Relaxed surfaces of LiBa2Zn16 (R3m)

Miller indices refer to the conventional cell with roughly a = 9.4 Å, c = 13.7 Å. A slab's termination, or an adsorbate's site, needn't be the most stable one. Unless it was free, the lattice is the bulk crystal's, which may come from another functional.

A (10-11) slab (4 Ba, 2 Li and 32 Zn atoms), relaxed in r2SCAN+rVV10 with the first 13 atoms held:
38
Lattice="6.9394 0 0 -0.8029 6.8928 0 0 0 28.4248" pbc="T T F"
Li 5.331 1.432 11.971
Zn 0.898 5.379 12.375
Zn 0.918 0.923 13.263
Zn 5.326 5.874 13.263
Zn -0.292 3.304 13.658
Ba 3.214 3.317 13.669
Zn 2.821 6.8 13.658
Zn 5.732 1.075 14.756
Ba 0.532 5.704 15.82
Zn 0.898 2.244 15.854
Zn 4.012 5.741 15.854
Zn 3.595 1.235 16.254
Zn 5.326 3.179 16.254
Zn 6.446 0.439 8.358
Ba 1.277 5.041 8.558
Zn 1.572 1.572 9.136
Zn 4.757 5.15 9.136
Zn 4.201 0.703 9.412
Zn 5.924 2.638 9.412
Zn 3.461 3.097 10.25
Zn -0.641 6.749 10.808
Zn 0.891 2.827 11.31
Zn 3.432 5.681 11.31
Zn 2.626 0.782 11.389
Zn 5.664 4.194 11.389
Zn 2.838 3.651 17.183
Zn 6.194 0.663 17.491
Zn 1.864 1.424 18.107
Zn 0.229 3.43 18.142
Zn 4.938 4.877 18.107
Zn 2.756 6.268 18.142
Li 4.518 2.156 18.887
Zn 0.07 6.116 19.301
Zn 0.068 1.638 20.03
Zn 4.518 6.635 20.03
Zn 2.8 0.569 20.313
Zn 5.895 4.046 20.313
Ba 2.392 4.048 20.846

A (11-23) slab (8 Ba, 4 Li and 64 Zn atoms), relaxed in r2SCAN+rVV10 with the first 27 atoms held:
76
Lattice="6.9394 0 0 -0.8029 14.7597 0 0 0 29.0146" pbc="T T F"
Ba 0.532 5.549 12.793
Zn 4.012 5.566 12.84
Zn 0.095 12.965 12.793
Zn 1.86 0.669 12.901
Zn 4.929 8.048 12.902
Zn 2.821 3.134 13.011
Ba 2.411 10.538 12.981
Zn 5.845 10.533 12.965
Li 4.528 1.003 13.803
Zn 0.115 2.392 13.809
Zn 4.523 12.991 13.809
Zn 2.793 7.494 14.303
Zn 0.095 8.573 14.417
Zn 4.929 3.722 14.502
Zn 2.018 13.629 14.589
Zn -0.687 14.711 14.711
Zn 5.42 6.402 15.099
Zn 2.793 5.055 15.205
Zn 4.523 9.215 15.206
Zn 0.095 4.31 15.994
Ba -0.271 11.653 15.995
Zn 3.209 11.671 16.042
Zn 1.057 6.773 16.103
Zn 4.126 14.153 16.104
Ba 2.411 1.883 16.183
Zn 5.845 1.877 16.167
Zn 2.018 9.238 16.213
Zn 3.455 10.176 8.281
Zn 0.941 11.041 8.416
Zn 6.203 9.003 8.822
Zn 5.36 11.659 8.909
Zn 3.899 7.828 8.987
Ba 0.531 14.39 9.225
Ba 3.195 4.312 9.354
Zn 0.644 6.683 9.734
Zn 1.728 8.976 9.687
Zn 2.871 12.091 9.782
Zn 4.04 14.399 9.786
Zn 5.756 1.959 9.852
Zn 6.597 4.34 9.968
Zn 5.234 6.622 10.652
Li 4.491 9.743 10.73
Zn 0.179 11.219 10.8
Zn 3.546 1.443 11.143
Zn 0.943 2.475 11.252
Zn 4.924 12.472 11.332
Zn 2.848 7.436 11.392
Zn 0.019 8.625 11.531
Zn 6.344 0.3 11.932
Zn 5.232 3.197 12.044
Zn 2.696 13.717 11.968
Zn 4.586 4.25 16.984
Li 3.636 7.11 16.95
Zn 6.298 8.475 17.018
Zn 0.109 0.019 17.58
Zn 2.097 13.604 17.569
Zn 4.075 9.771 17.67
Zn 1.955 4.952 17.752
Zn 6.256 6.023 17.859
Zn 4.617 0.769 18.236
Zn 1.937 11.061 18.268
Zn 4.511 12.502 18.309
Zn 4.049 5.526 19.139
Zn 6.148 10.189 19.141
Zn 3.22 3.12 19.162
Zn 4.942 7.889 19.198
Zn 0.274 13.002 19.185
Zn 1.977 0.663 19.274
Ba 6.675 3.159 19.686
Ba 1.543 7.838 19.721
Zn 5.263 14.466 20.095
Zn 3.643 10.557 20.168
Zn 3.992 1.229 20.627
Zn 1.07 11.066 20.635
Li 2.815 13.233 20.656
Zn 5.556 12.041 20.81

A (21-31) slab (8 Ba, 4 Li and 64 Zn atoms), relaxed in r2SCAN+rVV10 with the first 28 atoms held:
76
Lattice="6.9394 0 0 2.4086 16.0395 0 0 0 27.4047" pbc="T T F"
Zn 1.738 1.656 11.677
Zn 7.344 5.776 11.862
Zn 6.021 9.904 12.052
Zn 5.239 7.321 12.291
Ba 6.407 15.319 12.321
Zn 2.928 15.367 12.335
Zn 5.218 4.421 12.506
Zn 3.316 9.154 12.843
Zn 7.75 8.148 12.883
Zn 6.05 1.634 13.028
Zn 3.474 2.659 13.336
Zn 8.147 10.679 13.337
Li 0.806 3.58 13.612
Zn 6.042 12.205 13.83
Zn 8.553 13.221 13.792
Zn 1.738 0.908 14.167
Ba 2.923 6.01 14.342
Zn 6.428 5.994 14.337
Zn 4.119 14.039 14.38
Zn 3.344 11.464 14.623
Zn 8.95 15.584 14.808
Zn 5.218 3.672 14.999
Zn 4.436 1.089 15.237
Zn 2.125 9.135 15.281
Ba 5.604 9.088 15.267
Zn 6.824 14.229 15.453
Zn 6.947 1.917 15.829
Zn 2.513 2.923 15.789
Ba 1.833 2.456 8.137
Zn 4.905 9.054 8.191
Zn 5.457 11.554 8.313
Zn 3.468 13.248 8.442
Zn 7.312 9.803 8.496
Zn 2.93 10.593 8.485
Zn 5.386 2.339 8.598
Zn 2.318 8.094 8.852
Ba 4.833 5.606 8.989
Zn 7.907 12.227 9.062
Zn 5.996 13.893 9.179
Zn 4.086 0.322 9.299
Zn 1.367 5.714 9.446
Zn 8.507 14.699 9.356
Zn 4.02 15.459 9.896
Zn 6.827 7.91 10.173
Zn 6.508 0.905 10.483
Zn 4.223 8.907 10.533
Zn 6.936 3.449 10.779
Li 1.603 9.854 10.808
Zn 4.325 2.476 10.902
Zn 2.547 4.253 11.278
Zn 2.63 7.053 11.277
Ba 3.736 12.273 11.354
Zn 7.225 12.197 11.513
Zn 7.662 11.502 15.872
Zn 7.375 4.53 16.131
Zn 5.055 12.437 16.204
Li 2.447 13.379 16.401
Zn 5.223 5.901 16.633
Zn 7.848 7.133 16.693
Zn 8.016 15.82 17.177
Zn 3.429 10.545 17.295
Zn 3.393 7.926 17.413
Ba 4.553 15.944 17.584
Zn 8.073 9.456 17.709
Zn 2.606 5.414 17.788
Zn 6.679 13.334 17.966
Zn 1.38 3.234 18.062
Zn 5.953 10.828 18.21
Zn 5.977 8.191 18.392
Ba 4.919 2.876 18.521
Zn 8.527 11.739 18.545
Zn 6.987 5.524 18.583
Zn 4.082 12.724 18.555
Zn 8.891 14.202 18.828
Zn 4.568 6.287 19.062
Li 1.831 7.431 19.62

A (0001) slab (6 Ba, 3 Li and 48 Zn atoms), relaxed in r2SCAN+rVV10 with the first 19 atoms held:
57
Lattice="9.2287 0 0 -4.6144 7.9923 0 0 0 27.9964" pbc="T T F"
Li 0 5.328 12.346
Zn 2.341 1.352 13.199
Zn 6.887 1.352 13.199
Zn 4.614 5.289 13.199
Zn 4.614 0.001 13.317
Zn 2.308 3.996 13.317
Zn 6.921 3.996 13.317
Zn 0 2.702 13.437
Zn -2.274 6.641 13.437
Zn 2.274 6.641 13.437
Zn 4.614 2.664 14.146
Ba 0 0 15.39
Zn 3.313 0.412 15.547
Zn 5.916 0.412 15.547
Zn 2.013 2.663 15.547
Zn 7.216 2.663 15.547
Zn 3.314 4.917 15.547
Zn 5.914 4.917 15.547
Ba 0 5.328 15.65
Li 0 0 7.649
Zn 0 5.328 8.577
Zn 0 2.703 8.874
Zn -2.207 4.054 8.889
Zn 2.207 4.054 8.889
Zn -2.274 6.641 8.874
Zn 2.274 6.641 8.874
Zn 0 7.876 8.889
Zn 2.238 1.292 8.979
Zn 6.991 1.292 8.979
Zn 4.614 5.409 8.979
Ba 4.614 2.664 10.837
Ba 0 0 11.069
Zn -1.314 3.028 11.179
Zn 1.314 3.028 11.179
Zn -2.649 5.341 11.179
Zn 2.649 5.341 11.179
Zn -1.335 7.616 11.179
Zn 1.335 7.616 11.179
Li 4.614 2.664 16.857
Zn 0 2.691 17.502
Zn -2.284 6.647 17.502
Zn 2.284 6.647 17.502
Zn 2.358 1.361 17.671
Zn 6.871 1.361 17.671
Zn 4.614 5.27 17.671
Zn -2.297 4.002 17.97
Zn 2.297 4.002 17.97
Zn 0 7.981 17.97
Zn 0 0 18.731
Zn -1.265 2.216 19.81
Zn 1.265 2.216 19.81
Zn -3.328 5.789 19.81
Zn 3.328 5.789 19.81
Zn -2.063 7.98 19.81
Zn 2.063 7.98 19.81
Ba 0 5.328 20.378
Ba 4.614 2.664 20.454

A (10-11) slab (4 Ba, 2 Li and 32 Zn atoms), relaxed in r2SCAN+rVV10 with the first 13 atoms held:
38
Lattice="6.9394 0 0 -0.8029 6.8928 0 0 0 28.4466" pbc="T T F"
Zn 1.721 0.208 12.199
Zn 6.129 5.159 12.199
Zn 0.511 2.59 12.593
Ba 4.017 2.602 12.604
Zn 3.623 6.086 12.593
Zn 6.535 0.36 13.691
Zn 1.701 1.529 14.789
Ba 1.335 4.99 14.756
Zn 4.815 5.027 14.789
Zn 4.398 0.52 15.19
Zn 6.129 2.464 15.19
Zn 3.623 2.952 16.07
Zn -0.716 6.816 16.401
Ba 2.142 4.271 7.575
Zn 2.436 0.833 8.151
Zn 5.591 4.377 8.151
Zn -0.01 1.695 8.452
Zn 4.452 6.707 8.452
Zn 4.456 2.211 9.089
Zn 0.106 6.083 9.491
Zn 3.453 0.023 10.332
Zn 1.77 2.112 10.305
Zn 6.513 3.461 10.332
Zn 4.244 4.891 10.305
Li 6.158 0.696 10.914
Zn 1.712 4.653 11.303
Zn 2.674 0.698 17.043
Zn 5.752 4.156 17.043
Zn 1.033 2.693 17.15
Zn 3.581 5.556 17.15
Li 5.285 1.473 17.592
Zn 1.01 5.279 18.199
Zn 1.018 0.81 18.987
Zn 5.45 5.788 18.987
Zn -0.345 3.297 19.302
Zn 2.822 6.854 19.302
Ba 3.17 3.356 19.873
Zn 5.716 1.089 20.099

A (21-34) slab (10 Ba, 5 Li and 80 Zn atoms), relaxed in r2SCAN+rVV10 with the first 39 atoms held:
95
Lattice="6.9394 0 0 -1.6057 21.1081 0 0 0 28.6353" pbc="T T F"
Zn 2.662 4.504 12.078
Zn 1.701 2.052 12.344
Zn 3.595 11.462 12.429
Zn 0.898 12.546 12.377
Zn 0.918 6.344 12.713
Li 5.331 4.97 12.919
Zn -1.095 20.782 12.884
Ba 2.411 20.79 12.898
Zn 5.326 13.301 13.06
Zn 5.732 7.764 13.197
Zn 4.929 18.317 13.198
Zn 6.129 2.232 13.345
Zn -0.716 10.504 13.381
Ba 0.532 15.83 13.47
Zn 4.012 15.854 13.513
Zn 3.595 9.189 13.69
Zn 3.623 2.98 14.019
Zn 0.918 4.069 13.976
Zn 2.821 13.476 14.051
Zn 1.86 11.023 14.316
Zn 0.898 8.571 14.583
Zn 0.095 19.065 14.616
Zn 2.793 17.981 14.667
Zn 0.115 12.864 14.952
Zn -0.292 6.193 15.122
Ba 3.214 6.201 15.137
Li 4.528 11.489 15.157
Zn 4.523 19.82 15.299
Zn 5.732 3.728 15.437
Zn 4.929 14.283 15.436
Zn 5.326 8.751 15.584
Zn 5.42 17.023 15.619
Ba 1.335 1.241 15.708
Zn 4.815 1.265 15.752
Zn 2.793 15.708 15.929
Zn 0.115 10.588 16.215
Zn 2.821 9.5 16.258
Zn 2.018 19.995 16.29
Zn 1.057 17.542 16.555
Zn 3.47 19.704 8.264
Zn 0.884 20.598 8.255
Ba 2.124 2.936 8.647
Zn -0.006 0.223 8.674
Zn -0.748 18.624 9.024
Zn 5.627 2.933 9.251
Zn 3.854 17.503 9.36
Zn 4.424 0.646 9.53
Zn 1.737 18.841 9.911
Zn 4.42 4.982 10.265
Zn 1.682 6.019 10.286
Ba 3.204 14.085 10.296
Zn 0.71 16.512 10.293
Zn 1.777 0.004 10.619
Zn 6.134 6.713 10.839
Li 4.511 19.653 10.778
Ba 1.375 9.398 10.855
Zn -0.328 14.211 10.855
Zn 6.531 1.293 11.006
Zn 5.75 11.761 11.038
Zn 0.127 4.017 11.145
Zn 5.26 16.589 11.164
Zn 4.256 2.625 11.448
Zn 4.853 9.385 11.368
Zn 3.665 7.033 11.715
Zn 2.857 17.485 11.8
Zn 0.02 18.677 11.764
Zn 0.917 4.567 16.81
Zn 0.199 14.97 16.813
Zn 3.695 3.408 16.958
Zn -0.635 19.36 17.203
Zn 5.43 5.414 17.328
Zn 5.783 12.686 17.261
Li 3.654 18.078 17.259
Zn 4.888 10.305 17.585
Zn 4.079 20.764 17.646
Ba 2.36 12.637 17.779
Zn 4.626 15.179 17.752
Zn 6.119 2.437 17.867
Zn 4.067 7.893 17.907
Zn 3.539 0.996 18.056
Zn 2.791 5.451 18.388
Ba 0.57 7.985 18.379
Zn 1.967 16.06 18.399
Zn -0.635 16.986 18.378
Zn 1.883 3.049 18.662
Zn 0.819 0.284 19.064
Zn -0.063 4.641 19.336
Zn 4.954 19.154 19.433
Zn 4.043 16.835 19.522
Zn 4.808 6.219 19.622
Zn 5.252 0.791 20.001
Ba 1.529 19.125 19.993
Li 4.432 3.513 20.096
Zn 2.686 1.369 20.4
Zn 0.223 2.367 20.425

A (12-32) slab (8 Ba, 4 Li and 64 Zn atoms), relaxed in r2SCAN+rVV10 with the first 32 atoms held:
76
Lattice="10.366 0 0 1.0749 11.4965 0 0 0 26.3796" pbc="T T F"
Zn 1.831 0.627 11.065
Ba 7.504 6.385 11.079
Zn 1.086 9.884 11.427
Zn 3.672 9.647 11.599
Zn 8.855 9.645 11.6
Zn 6.269 9.412 11.778
Ba 9.096 1.398 12.104
Zn 4.44 7.169 12.134
Zn 2.244 5.6 12.204
Zn 10.25 7.367 12.4
Zn 4.929 4.526 12.502
Zn 10.112 4.581 12.461
Zn 4.036 0.113 12.554
Zn 5.725 2.046 12.976
Zn 7.427 3.985 13.403
Li 2.154 8.178 13.492
Zn 2.415 11.009 13.491
Zn 7.598 11.063 13.451
Ba 2.321 2.681 13.831
Zn 8.089 8.419 13.817
Zn 10.294 9.992 13.755
Zn 6.269 6.18 14.179
Zn 3.672 5.941 14.352
Zn 8.855 5.942 14.351
Zn 1.086 5.708 14.529
Zn 9.623 3.465 14.886
Ba 4.988 9.191 14.856
Zn 7.427 1.896 14.955
Zn 4.929 0.877 15.213
Zn 5.067 3.663 15.152
Zn 10.112 0.822 15.254
Zn 10.294 7.905 15.305
Li 0.527 3.874 7.821
Ba 2.395 10.011 8.031
Zn 1.051 6.813 8.082
Zn 6.705 7.063 8.228
Zn 9.087 6.024 8.3
Zn 7.397 11.456 8.356
Zn 7.134 4.257 8.493
Zn 2.683 1.789 8.848
Zn 5.372 2.2 8.788
Zn 7.961 1.829 8.868
Ba 3.837 5.185 9.01
Zn 0.152 1.451 9.189
Zn 7.518 9.268 9.387
Zn 9.729 10.871 9.4
Zn 10.073 8.302 9.694
Zn 4.994 8.392 9.688
Zn 5.099 11.109 9.716
Zn 9.265 3.784 9.918
Zn 10.871 5.743 10.321
Zn 1.42 3.314 10.644
Zn 2.24 7.706 10.611
Li 6.257 0.435 10.886
Zn 6.542 3.25 10.867
Zn 4.02 2.315 11.002
Zn 1.687 9.861 15.546
Zn 2.339 0.36 16.057
Zn 2.256 7.316 16.076
Zn 7.795 7.395 16.099
Li 7.386 4.498 16.273
Zn 2.705 4.787 16.56
Zn 0.986 2.624 16.842
Ba 8.684 10.49 16.987
Zn 8.858 2.199 17.112
Zn 3.555 2.437 17.146
Zn 6.123 2.175 17.234
Zn 5.021 4.529 17.639
Zn 5.501 11.491 17.559
Zn 0.332 0.056 17.692
Zn 6.435 6.524 17.83
Zn 3.969 6.976 17.752
Zn 1.145 8.832 17.831
Zn 3.408 9.834 17.802
Ba 10.121 5.63 17.97
Zn 5.776 8.925 17.998

A (01-11) slab (10 Ba, 5 Li and 80 Zn atoms), relaxed in r2SCAN+rVV10 with the first 28 atoms held:
95
Lattice="9.2287 0 0 -4.6144 15.5491 0 0 0 27.1965" pbc="T T F"
Zn 3.314 9.091 11.655
Zn 5.914 9.091 11.655
Li 0 0.004 11.942
Zn 4.614 0.715 12.415
Zn 4.614 11.203 12.441
Zn 0 6.143 12.47
Zn 4.614 6.731 12.867
Zn -3.313 13.328 13.235
Zn 3.313 13.328 13.235
Zn 2.341 5.244 13.506
Zn 6.887 5.244 13.506
Ba 0 12.981 13.507
Zn 2.308 0.152 13.585
Zn 6.921 0.152 13.585
Ba 0 2.839 13.641
Zn -2.013 7.933 13.588
Zn 2.013 7.933 13.588
Zn -2.34 10.612 13.662
Zn 2.34 10.612 13.662
Zn 3.314 2.539 13.94
Zn 5.914 2.539 13.94
Li 4.614 9.001 14.228
Zn 4.614 4.651 14.726
Zn 0 9.712 14.7
Zn 4.614 15.14 14.756
Zn 4.614 0.178 15.153
Zn 3.313 6.775 15.52
Zn 5.916 6.775 15.52
Li 0 7.379 8.087
Zn 4.614 4.382 8.271
Ba 4.614 10.649 8.528
Ba 4.614 0.437 8.699
Zn 0 4.646 8.82
Zn 2.288 3.125 9.047
Zn 6.941 3.125 9.047
Zn 2.29 5.778 8.955
Zn 6.938 5.778 8.955
Zn -1.34 10.803 8.976
Zn 1.34 10.803 8.976
Zn 4.614 6.971 9.106
Zn -2.444 8.31 9.246
Zn 2.444 8.31 9.246
Zn -2.359 13.25 9.2
Zn 2.359 13.25 9.2
Zn 1.253 0.049 9.564
Zn 7.975 0.049 9.564
Zn 0 2.24 10.074
Zn 0 12.747 10.168
Zn 4.614 13.246 10.652
Zn 1.343 4.372 11.147
Zn 7.886 4.372 11.147
Ba 4.614 4.01 11.214
Ba 0 9.193 11.302
Zn -2.358 11.742 11.286
Zn 2.358 11.742 11.286
Zn -1.805 14.575 11.324
Zn 1.805 14.575 11.324
Zn 2.317 1.676 11.363
Zn 6.912 1.676 11.363
Zn 2.471 6.705 11.351
Zn 6.758 6.705 11.351
Ba 0 6.428 15.677
Zn -2.346 14.215 15.745
Zn 2.346 14.215 15.745
Zn 1.875 1.351 15.84
Zn 7.353 1.351 15.84
Zn -2.346 9.144 15.798
Zn 2.346 9.144 15.798
Zn 2.415 4.095 15.908
Zn 6.813 4.095 15.908
Ba 4.614 11.802 15.85
Zn -1.278 11.467 16.218
Zn 1.278 11.467 16.218
Li 4.614 2.46 16.527
Zn 0 3.003 16.945
Zn 0 13.605 17.019
Zn 4.614 8.62 17.407
Zn 0 9.248 17.459
Zn 3.34 0.195 17.631
Zn 5.889 0.195 17.631
Zn -2.26 7.694 17.933
Zn 2.26 7.694 17.933
Zn 2.351 2.569 18.033
Zn 6.878 2.569 18.033
Zn -2.358 13.002 18.024
Zn 2.358 13.002 18.024
Zn -1.339 4.844 18.217
Zn 1.339 4.844 18.217
Zn -2.584 10.278 18.156
Zn 2.584 10.278 18.156
Ba 0 0.005 18.506
Ba 4.614 5.322 18.608
Zn 0 6.975 18.733
Li 0 11.553 18.89
Zn 4.614 11.912 18.878

A (11-20) slab (6 Ba, 3 Li and 48 Zn atoms), relaxed in r2SCAN+rVV10 with the first 19 atoms held:
57
Lattice="6.9394 0 0 1.6057 10.2409 0 0 0 28.343" pbc="T T F"
Zn 1.738 2.725 12.514
Zn 5.218 5.611 12.515
Zn 7.75 9.289 13.227
Zn 6.541 1.603 13.521
Zn 4.436 3.206 13.487
Zn 2.513 5.121 13.488
Zn 7.344 6.723 13.522
Zn 1.71 0 13.555
Zn 5.239 8.326 13.556
Zn 6.947 4.169 13.816
Zn 4.415 0.491 14.527
Zn 2.541 7.845 14.529
Li 0.003 0.004 15.829
Ba 2.12 2.541 15.829
Zn 5.626 2.524 15.829
Zn 1.322 5.804 15.829
Ba 4.802 5.754 15.829
Zn 6.853 8.213 15.829
Zn 4.277 9.283 15.829
Zn 4.102 0.768 8.206
Zn 2.814 7.598 8.195
Zn 4.913 5.862 8.712
Zn 7.733 9.295 8.74
Zn 2.018 2.498 8.781
Zn 5.308 8.418 8.823
Zn 6.933 4.176 8.877
Zn 3.22 10.174 8.86
Zn 6.533 1.624 8.971
Zn 4.491 3.327 8.96
Zn 2.46 5.032 8.978
Zn 7.315 6.743 8.976
Ba 4 0.628 11.199
Zn 0.527 0.726 11.246
Zn 3.489 4.155 11.245
Ba 2.923 7.676 11.196
Zn 6.054 3.105 11.307
Li 0.826 5.143 11.273
Zn 6.406 7.622 11.265
Zn 4.395 0.446 17.163
Zn 2.599 7.883 17.197
Zn 7.009 4.218 17.765
Zn 6.579 1.578 17.945
Zn 4.389 3.083 18.072
Zn 7.397 6.768 18.057
Zn 1.83 0.013 18.166
Zn 2.557 5.223 18.242
Zn 5.19 8.352 18.164
Zn 7.783 9.322 18.507
Zn 1.787 2.806 19.226
Zn 5.306 5.697 19.204
Zn 6.102 3.124 20.019
Zn 0.522 0.827 20.231
Zn 3.666 4.161 20.289
Zn 6.52 7.698 20.274
Li 7.733 5.088 20.507
Ba 2.987 7.719 20.707
Ba 4.07 0.712 20.751

A (01-15) slab (10 Ba, 5 Li and 80 Zn atoms), relaxed in r2SCAN+rVV10 with the first 32 atoms held:
95
Lattice="9.2287 0 0 4.6144 14.0428 0 0 0 28.4671" pbc="T T F"
Li 4.614 5.344 12.356
Zn 4.614 8.179 12.434
Zn 4.614 10.968 12.377
Zn 2.34 6.935 12.976
Zn 6.888 6.935 12.976
Zn 5.914 13.548 12.993
Zn 12.543 13.548 12.993
Ba 9.229 13.971 12.961
Zn 9.229 5.576 13.178
Zn 2.306 4.387 13.7
Zn 6.922 4.387 13.7
Zn 7.216 11.411 13.706
Zn 11.242 11.411 13.706
Zn 4.614 3.199 14.223
Zn 2.273 1.842 14.425
Zn 6.956 1.842 14.425
Ba 9.229 8.834 14.4
Zn 3.313 9.275 14.419
Zn 5.916 9.275 14.419
Zn 9.229 3.386 14.907
Li 4.614 11.805 14.887
Zn 9.229 0.598 14.964
Zn 7.929 5.967 15.523
Zn 10.529 5.967 15.523
Ba 4.614 6.39 15.491
Zn 6.888 13.396 15.506
Zn 11.569 13.396 15.506
Zn 9.229 12.038 15.708
Zn 2.601 3.83 16.237
Zn 6.627 3.83 16.237
Zn 6.922 10.849 16.23
Zn 11.535 10.849 16.23
Ba 9.229 1.057 7.528
Zn 3.311 0.728 8.243
Zn 5.917 0.728 8.243
Zn 4.614 6.276 8.686
Zn 4.614 3.768 8.795
Zn 2.385 5.228 8.833
Zn 6.844 5.228 8.833
Zn 6.604 12.629 8.765
Zn 11.853 12.629 8.765
Ba 4.614 9.874 9.002
Zn 9.229 4.233 9.138
Zn 2.249 2.828 9.45
Zn 6.979 2.828 9.45
Zn 7.942 10.549 9.508
Zn 10.516 10.549 9.508
Li 9.229 12.889 9.648
Ba 9.229 7.524 9.842
Zn 4.614 1.658 10.195
Zn 4.614 13.141 10.533
Zn 2.267 0.472 10.63
Zn 6.962 0.472 10.63
Zn 3.22 7.153 10.562
Zn 6.009 7.153 10.562
Zn 1.825 5.013 11.285
Zn 7.403 5.013 11.285
Zn 6.864 11.972 11.269
Zn 11.593 11.972 11.269
Zn 6.906 9.378 11.792
Zn 11.551 9.378 11.792
Zn 9.229 10.769 11.817
Ba 9.229 2.348 11.869
Zn 3.266 2.833 11.958
Zn 5.963 2.833 11.958
Ba 4.614 1.308 16.914
Zn 1.282 1.731 16.916
Zn 7.946 1.731 16.916
Zn 6.841 8.318 16.913
Zn 11.616 8.318 16.913
Zn 4.614 9.683 16.885
Zn 9.229 7.091 17.346
Zn 9.229 9.943 17.518
Li 9.229 4.371 17.69
Zn 7.944 12.53 17.861
Zn 10.513 12.53 17.861
Zn 2.335 5.903 18.058
Zn 6.894 5.903 18.058
Ba 4.614 12.865 18.248
Zn 4.614 4.566 18.284
Zn 2.324 3.4 18.813
Zn 6.905 3.4 18.813
Zn 6.807 10.32 18.82
Zn 11.65 10.32 18.82
Zn 9.229 2.14 19.224
Zn 7.963 8.12 19.257
Zn 10.494 8.12 19.257
Zn 2.337 0.94 19.515
Zn 6.891 0.94 19.515
Zn 4.614 2.423 19.756
Ba 4.614 7.838 19.88
Zn 9.229 13.886 20.141
Zn 7.249 12.457 20.251
Zn 11.208 12.457 20.251
Li 9.229 10.476 20.374

A (01-12) slab (4 Ba, 2 Li and 32 Zn atoms), relaxed in r2SCAN+rVV10 with the first 16 atoms held:
38
Lattice="6.9394 0 0 0 9.2287 0 0 0 26.0409" pbc="T T F"
Li 5.331 0 11.421
Zn 3.623 2.274 11.418
Zn 3.623 6.955 11.418
Zn 0.918 1.301 11.908
Zn 0.918 7.928 11.908
Ba 1.335 4.614 12.052
Zn 4.815 4.614 12.101
Zn 5.732 2.308 13.02
Zn 5.732 6.921 13.02
Zn 6.648 0 13.941
Ba 3.214 0 13.958
Zn 3.595 3.314 14.142
Zn 3.595 5.914 14.142
Zn 6.223 4.614 14.51
Zn 0.898 2.341 14.624
Zn 0.898 6.887 14.624
Zn 6.667 6.979 8.214
Ba 4.069 4.601 8.394
Zn 0.568 4.671 9.011
Zn 4.514 7.97 9.139
Zn 4.525 1.251 9.207
Zn 0.166 0.015 9.42
Zn 1.836 6.98 9.535
Zn 1.698 2.365 9.573
Zn 2.653 0.053 10.404
Zn 6.159 2.692 10.37
Zn 6.021 6.408 10.587
Zn 5.387 1.816 15.466
Zn 1.939 4.604 15.629
Zn 5.289 7.249 15.697
Zn 2.73 6.993 16.391
Zn 2.719 2.31 16.469
Zn 0.106 5.856 16.814
Zn 6.919 3.339 16.899
Li 4.452 4.705 16.902
Zn 3.923 9.152 17.075
Ba 0.465 9.198 17.65
Zn 4.798 2.117 17.882

A (10-14) slab (8 Ba, 4 Li and 64 Zn atoms), relaxed in r2SCAN+rVV10 with the first 31 atoms held:
76
Lattice="9.2287 0 0 0 11.5466 0 0 0 28.8645" pbc="T T F"
Zn 2.601 4.659 12.148
Zn 6.627 4.659 12.148
Zn 4.614 10.428 12.142
Zn 2.341 9.136 12.553
Zn 6.887 9.136 12.553
Zn 1.3 2.579 13.016
Zn 7.929 2.579 13.016
Ba 4.614 2.239 13.269
Li 0 5.137 13.297
Zn 0 7.981 13.293
Zn 2.308 6.741 13.68
Zn 6.921 6.741 13.68
Zn 4.614 8.289 13.932
Zn 4.614 5.502 14.069
Ba 0 11.227 14.055
Zn 3.313 10.907 14.358
Zn 5.916 10.907 14.358
Zn 2.274 4.346 14.81
Zn 6.955 4.346 14.81
Zn 0 3.052 15.219
Zn 2.013 8.829 15.225
Zn 7.216 8.829 15.225
Zn 2.273 1.759 15.631
Zn 6.956 1.759 15.631
Zn 3.314 6.749 16.093
Zn 5.914 6.749 16.093
Ba 0 6.41 16.347
Zn 4.614 0.605 16.371
Li 4.614 9.308 16.374
Zn 2.306 10.912 16.758
Zn 6.922 10.912 16.758
Ba 0 2.911 7.685
Zn 3.352 2.777 8.45
Zn 5.877 2.777 8.45
Zn 1.993 0.584 9.13
Zn 7.236 0.584 9.13
Zn 0 5.94 9.392
Zn 2.192 4.869 9.579
Zn 7.036 4.869 9.579
Ba 0 9.415 9.629
Li 4.614 0.972 10.003
Zn 3.287 10.17 10.021
Zn 5.942 10.17 10.021
Zn 4.614 3.928 10.407
Ba 4.614 7.146 10.6
Zn 2.303 2.509 10.741
Zn 6.926 2.509 10.741
Zn 0 1.11 10.873
Zn 0 3.804 10.952
Zn 1.331 6.809 11.346
Zn 7.898 6.809 11.346
Zn 2.299 0.176 11.863
Zn 6.929 0.176 11.863
Zn 0 0.989 17.097
Ba 4.614 3.94 17.1
Zn 0 9.708 17.348
Zn 1.291 3.433 17.468
Zn 7.937 3.433 17.468
Zn 2.313 8.567 17.877
Zn 6.916 8.567 17.877
Zn 2.888 1.462 18.138
Zn 6.341 1.462 18.138
Zn 4.614 7.351 18.316
Zn 2.356 6.146 18.77
Zn 6.873 6.146 18.77
Zn 1.252 11.229 19.134
Zn 7.977 11.229 19.134
Zn 0 4.902 19.341
Ba 4.614 10.479 19.826
Li 0 2.199 19.859
Zn 2.33 3.86 19.864
Zn 6.899 3.86 19.864
Zn 4.614 5.239 19.851
Zn 4.614 2.618 20.216
Zn 2.437 1.456 20.602
Zn 6.792 1.456 20.602
